Relaxed surfaces of Zr6Ti12O (R-3m)

Miller indices refer to the conventional cell with roughly a = 9.2 Å, c = 14.5 Å. A slab's termination, or an adsorbate's site, needn't be the most stable one. Unless it was free, the lattice is the bulk crystal's, which may come from another functional.

A (10-11) slab with Ti4Zr2 beyond the crystal's formula (2 O, 28 Ti and 14 Zr atoms), relaxed in r2SCAN:
44
Lattice="7.1672 0 0 -1.305 7.0474 0 0 0 29.3908" pbc="T T F"
Zr 5.346 1.515 7.497
Ti 0.354 3.809 7.766
Ti 2.182 6.006 7.766
Zr -0.792 6.62 7.771
Ti 2.56 1.976 8.17
Ti 4.386 4.171 8.17
Ti 0.091 1.827 9.779
Ti 4.083 6.626 9.779
Ti 2.196 4.136 9.899
Zr -0.813 4.665 10.219
Zr 1.127 6.998 10.219
Ti 4.429 2.278 10.27
O 5.86 1.088 11.19
Ti -1.193 6.954 12.121
Zr 2.062 2.205 12.198
Zr 4.07 4.618 12.198
Ti 4.407 0.357 12.519
Ti 6.313 2.649 12.519
Ti 1.065 5.076 12.643
Ti 2.176 0.178 14.473
Ti 6.083 4.875 14.473
Zr 4.061 2.584 14.562
Zr 6.359 0.672 14.828
Ti 1.076 3.078 14.917
Ti 3.031 5.429 14.917
Ti 0.882 5.228 16.748
Ti 4.106 0.607 16.872
Ti 6.013 2.899 16.872
Zr 1.19 1.052 17.193
Zr 5.045 5.685 17.193
Ti 3.14 3.35 17.27
O 4.56 2.169 18.201
Ti 5.991 0.979 19.121
Zr 0.82 3.306 19.172
Zr 2.761 5.639 19.172
Ti -0.248 6.168 19.492
Ti 3.162 1.43 19.612
Ti 5.032 3.678 19.612
Ti 0.693 1.281 21.221
Ti 4.729 6.133 21.221
Zr 2.739 3.684 21.62
Ti -0.234 4.298 21.625
Ti 1.593 6.495 21.625
Zr 5.073 1.742 21.893

A (10-11) slab with Ti8Zr4O beyond the crystal's formula (2 O, 20 Ti and 10 Zr atoms), relaxed in r2SCAN:
32
Lattice="7.1672 0 0 -1.305 7.0474 0 0 0 24.7749" pbc="T T F"
Ti 1.4 0.705 7.682
Ti 3.414 3.122 7.7
Ti 5.424 5.543 7.682
Ti 5.765 1.166 8.031
Zr 0.568 3.542 8.002
Zr 2.483 5.845 8.002
O 7.163 0.003 8.97
Zr 3.341 1.164 9.832
Zr 5.326 3.55 9.832
Ti 0.143 5.843 9.854
Ti 0.439 1.579 10.225
Ti 4.389 6.328 10.225
Ti 2.376 3.985 10.366
Zr 5.369 1.496 12.213
Ti 0.212 3.782 12.179
Ti 2.182 6.151 12.179
Ti 2.375 1.982 12.596
Ti 4.346 4.351 12.596
Zr -0.812 6.637 12.562
Ti 2.181 4.148 14.409
Ti 0.168 1.805 14.55
Ti 4.118 6.554 14.55
Ti 4.415 2.29 14.921
Zr -0.769 4.583 14.943
Zr 1.216 6.969 14.943
O 5.866 1.082 15.805
Ti -1.208 6.967 16.744
Zr 2.074 2.288 16.773
Zr 3.99 4.591 16.773
Ti 4.462 0.381 17.093
Ti 6.3 2.59 17.093
Ti 1.143 5.011 17.075

A (10-11) slab (4 O, 48 Ti and 24 Zr atoms), relaxed in r2SCAN:
76
Lattice="7.1672 0 0 2.6099 14.0949 0 0 0 28.9267" pbc="T T F"
O 9.564 13.942 8.404
Zr 5.105 8.113 8.494
Ti 8.067 12.751 8.463
Zr 3.76 1.07 8.612
Zr 1.703 3.669 8.561
Zr 2.923 10.589 8.61
Ti 6.841 5.742 8.68
Ti 6.657 1.708 8.922
Ti 4.171 13.264 8.886
Ti 2.858 6.211 9.016
Ti 7.843 8.729 9.001
Ti 4.651 3.926 9.133
Ti 5.935 10.869 9.093
Zr 1.892 1.623 10.791
Ti 6.929 3.903 10.789
Ti 5.034 6.181 10.792
Zr 3.134 8.653 10.789
Ti 8.178 10.915 10.768
Ti 6.342 13.201 10.761
Zr 9.352 13.722 10.906
Zr 8.026 6.688 11.046
Ti 4.85 2.002 11.181
Ti 2.857 4.399 11.201
Ti 6.087 9.045 11.195
Ti 4.159 11.425 11.165
Ti 7.041 1.789 13.131
Ti 4.987 4.148 13.084
Ti 6.274 11.202 13.097
Ti 4.356 13.618 13.126
Ti 3.039 6.598 13.152
Ti 8.304 8.878 13.164
Ti 2.748 2.26 13.53
Zr 7.97 4.612 13.505
Zr 5.989 6.991 13.517
Ti 4.036 9.335 13.534
Zr 9.28 11.683 13.466
Zr 7.334 14.027 13.46
O 1.318 1.069 14.461
O 2.597 8.15 14.466
Zr 5.094 2.227 15.41
Zr 3.112 4.606 15.422
Ti 8.334 6.958 15.396
Ti 9.656 13.979 15.393
Zr 6.358 9.286 15.467
Zr 4.412 11.63 15.46
Ti 2.778 0.34 15.762
Ti 0.875 2.621 15.774
Ti 6.096 5.07 15.843
Ti 4.041 7.429 15.795
Ti 2.169 9.695 15.801
Ti 7.418 12.112 15.83
Ti 4.995 0.174 17.731
Ti 1.058 4.82 17.726
Ti 6.232 7.217 17.746
Ti 2.366 11.888 17.762
Zr 3.056 2.53 17.881
Zr 4.34 9.591 18.02
Zr 0.781 0.565 18.137
Ti 6.048 3.037 18.134
Ti 4.153 5.316 18.138
Zr 2.023 7.596 18.135
Ti 7.35 10.112 18.165
Ti 5.514 12.399 18.159
Ti 6.431 5.293 19.794
Ti 7.757 12.444 19.834
Ti 3.24 0.489 19.926
Ti 1.057 3.007 19.91
Ti 4.426 7.51 20.005
Ti 2.354 10.049 20.04
Ti 4.241 3.477 20.246
Zr 7.322 8.149 20.314
Zr 3.602 12.725 20.317
Zr 5.978 1.106 20.433
Zr 2.212 5.55 20.365
O 4.128 9.371 20.523
Ti 5.625 10.562 20.463

A (10-11) slab with Ti16Zr8 beyond the crystal's formula (2 O, 40 Ti and 20 Zr atoms), relaxed in r2SCAN:
62
Lattice="7.1672 0 0 2.6099 14.0949 0 0 0 24.7749" pbc="T T F"
Ti 5.814 0.701 7.726
Ti 3.779 3.07 7.717
Ti 1.758 5.54 7.701
Ti 7.062 7.747 7.694
Ti 5.032 10.192 7.732
Ti 3.062 12.588 7.706
Zr 6.629 3.527 8.032
Zr 4.676 5.825 8.032
Ti 2.697 8.218 8.04
Zr 7.891 10.559 7.978
Zr 5.959 12.927 7.98
Ti 1.416 1.159 8.119
O 8.471 7.05 8.978
Zr 1.891 3.556 9.849
Zr 5.115 8.234 9.845
Ti 8.37 12.91 9.793
Zr 3.908 1.119 9.871
Ti 7.028 5.837 9.868
Zr 3.11 10.629 9.864
Ti 6.76 1.583 10.224
Ti 8.03 8.628 10.237
Ti 4.088 13.383 10.203
Ti 2.77 6.35 10.255
Ti 6.1 11.058 10.338
Ti 4.803 3.971 10.367
Zr 1.818 1.489 12.197
Ti 6.969 3.787 12.172
Ti 4.99 6.148 12.165
Ti 8.254 10.824 12.187
Ti 6.292 13.201 12.19
Zr 3.106 8.558 12.288
Zr 9.281 13.67 12.487
Ti 4.787 1.985 12.61
Ti 2.808 4.346 12.603
Zr 7.96 6.644 12.578
Ti 6.095 9.027 12.585
Ti 4.133 11.404 12.588
Ti 4.974 4.162 14.408
Ti 6.287 11.17 14.437
Ti 7.007 1.783 14.52
Ti 4.357 13.6 14.538
Ti 3.017 6.55 14.55
Ti 8.299 8.845 14.572
Ti 2.749 2.296 14.907
Zr 7.886 4.577 14.925
Zr 5.869 7.014 14.903
Zr 9.277 11.599 14.911
Zr 7.272 13.994 14.93
Ti 4.017 9.318 14.982
O 1.306 1.083 15.797
Zr 5.102 2.308 16.743
Zr 3.148 4.606 16.743
Ti 8.361 6.974 16.656
Ti 9.69 14.01 16.735
Zr 6.428 9.301 16.795
Zr 4.496 11.669 16.797
Ti 3.963 7.432 17.049
Ti 7.355 12.036 17.043
Ti 2.715 0.386 17.081
Ti 0.852 2.593 17.074
Ti 5.998 5.063 17.058
Ti 2.158 9.64 17.069

A (10-11) slab with O beyond the crystal's formula (3 O, 24 Ti and 12 Zr atoms), relaxed in r2SCAN:
39
Lattice="7.1672 0 0 -1.305 7.0474 0 0 0 28.9267" pbc="T T F"
O -1.097 6.874 8.403
Ti 0.374 5.651 8.477
Zr 3.385 1.012 8.618
Zr 5.483 3.534 8.618
Ti 0.512 1.699 8.911
Ti 4.285 6.234 8.911
Ti 2.519 3.866 9.08
Zr 5.266 1.582 10.835
Ti 0.224 3.874 10.768
Ti 2.094 6.121 10.768
Zr -0.874 6.689 10.92
Ti 2.328 2.03 11.174
Ti 4.29 4.389 11.174
Ti 0.141 1.801 13.142
Ti 2.181 4.148 13.111
Ti 4.118 6.581 13.142
Ti 4.423 2.282 13.546
Zr -0.808 4.636 13.469
Zr 1.157 6.997 13.469
O 5.862 1.086 14.463
Ti -1.171 6.936 15.381
Zr 2.095 2.221 15.458
Zr 4.06 4.583 15.458
Ti 4.416 0.37 15.785
Ti 6.302 2.638 15.785
Ti 1.071 5.071 15.815
Ti 2.229 0.141 17.752
Ti 6.13 4.83 17.752
Zr 4.126 2.53 18.007
Zr 6.459 0.589 18.091
Ti 1.159 3.097 18.159
Ti 3.028 5.344 18.159
Ti 0.733 5.352 19.847
Ti 4.045 0.472 20.016
Ti 6.134 2.984 20.016
Zr 1.172 1.159 20.309
Zr 4.936 5.684 20.309
Ti 2.879 3.567 20.449
O 4.349 2.344 20.523

A (10-11) slab with Ti12Zr6 beyond the crystal's formula (1 O, 24 Ti and 12 Zr atoms), relaxed in r2SCAN:
37
Lattice="7.1672 0 0 -1.305 7.0474 0 0 0 27.0932" pbc="T T F"
Zr 3.296 1.029 7.62
Zr 5.45 3.619 7.62
Ti 0.318 5.697 7.768
Ti 0.574 1.708 8.064
Ti 4.288 6.172 8.064
Ti 2.526 3.861 8.227
Zr 5.271 1.577 9.825
Ti 0.233 3.839 9.876
Ti 2.13 6.119 9.876
Zr -0.878 6.692 10.084
Ti 2.346 1.981 10.269
Ti 4.342 4.38 10.269
Ti 0.142 1.803 12.225
Ti 2.194 4.137 12.155
Ti 4.115 6.579 12.225
Ti 4.438 2.27 12.602
Zr -0.796 4.629 12.585
Zr 1.165 6.987 12.585
O 5.862 1.086 13.547
Zr 2.087 2.231 14.508
Zr 4.048 4.589 14.508
Ti -1.186 6.949 14.491
Ti 4.415 0.368 14.868
Ti 6.304 2.639 14.868
Ti 1.058 5.082 14.938
Ti 2.211 0.19 16.824
Ti 6.078 4.839 16.824
Zr 4.13 2.526 17.01
Ti 1.122 3.099 17.217
Ti 3.019 5.38 17.217
Zr 6.453 0.594 17.268
Ti 0.726 5.358 18.866
Ti 3.983 0.463 19.029
Ti 6.132 3.047 19.029
Ti 2.934 3.521 19.325
Zr 1.261 1.142 19.473
Zr 4.969 5.6 19.473

A (10-11) slab with Ti22Zr12 beyond the crystal's formula (2 O, 46 Ti and 24 Zr atoms), relaxed in r2SCAN:
72
Lattice="7.1672 0 0 2.6099 14.0949 0 0 0 27.0932" pbc="T T F"
Zr 3.731 1.137 7.63
Zr 3.147 10.606 7.59
Ti 8.185 12.785 7.736
Zr 1.087 4.258 7.863
Zr 5.799 7.488 7.859
Ti 3.016 6.301 8.03
Ti 6.502 1.657 8.062
Ti 8.077 8.902 8.092
Ti 4.1 13.186 8.108
Ti 4.765 3.908 8.282
Ti 5.931 10.921 8.35
Zr 1.806 1.622 9.771
Zr 3.321 8.613 9.768
Ti 8.338 10.959 9.868
Ti 6.316 13.246 9.869
Ti 4.935 6.054 10.004
Zr 8.015 6.602 9.955
Ti 6.853 3.659 10.061
Ti 2.784 4.363 10.228
Zr 9.277 13.774 10.174
Ti 4.693 1.958 10.318
Ti 6.274 8.999 10.28
Ti 4.112 11.441 10.335
Ti 6.299 11.179 12.093
Ti 4.931 4.147 12.187
Ti 3.057 6.546 12.193
Ti 8.423 8.812 12.15
Ti 4.318 13.66 12.232
Ti 6.932 1.815 12.301
Ti 2.663 2.276 12.586
Zr 7.981 4.649 12.579
Zr 6.08 7.009 12.555
Ti 4.075 9.3 12.575
Zr 9.244 11.672 12.641
Zr 7.238 14.002 12.641
O 2.658 8.116 13.526
O 1.257 1.103 13.567
Zr 5.003 2.209 14.538
Zr 3.101 4.57 14.514
Ti 8.419 6.943 14.507
Zr 6.454 9.311 14.452
Zr 4.449 11.641 14.452
Ti 9.617 14.013 14.518
Ti 4.15 7.403 14.792
Ti 2.659 0.406 14.943
Ti 0.858 2.672 14.9
Ti 6.151 5.072 14.906
Ti 2.207 9.654 14.861
Ti 7.393 12.135 15
Ti 4.808 0.22 16.813
Ti 6.389 7.26 16.775
Ti 2.413 11.872 16.758
Ti 1.131 4.855 16.865
Zr 4.415 9.539 16.919
Ti 4.229 5.56 17.032
Zr 3.067 2.617 17.138
Ti 6.147 3.164 17.089
Ti 7.376 10.068 17.224
Ti 5.354 12.354 17.225
Zr 0.593 0.605 17.325
Zr 2.109 7.597 17.322
Ti 7.761 12.392 18.744
Ti 6.317 5.31 18.811
Ti 3.005 0.316 19.002
Ti 4.58 7.561 19.031
Ti 2.425 10.127 18.985
Ti 0.899 2.917 19.063
Zr 5.283 1.73 19.234
Zr 2.828 4.96 19.231
Ti 5.507 10.529 19.357
Zr 7.351 8.082 19.463
Zr 3.378 12.707 19.503
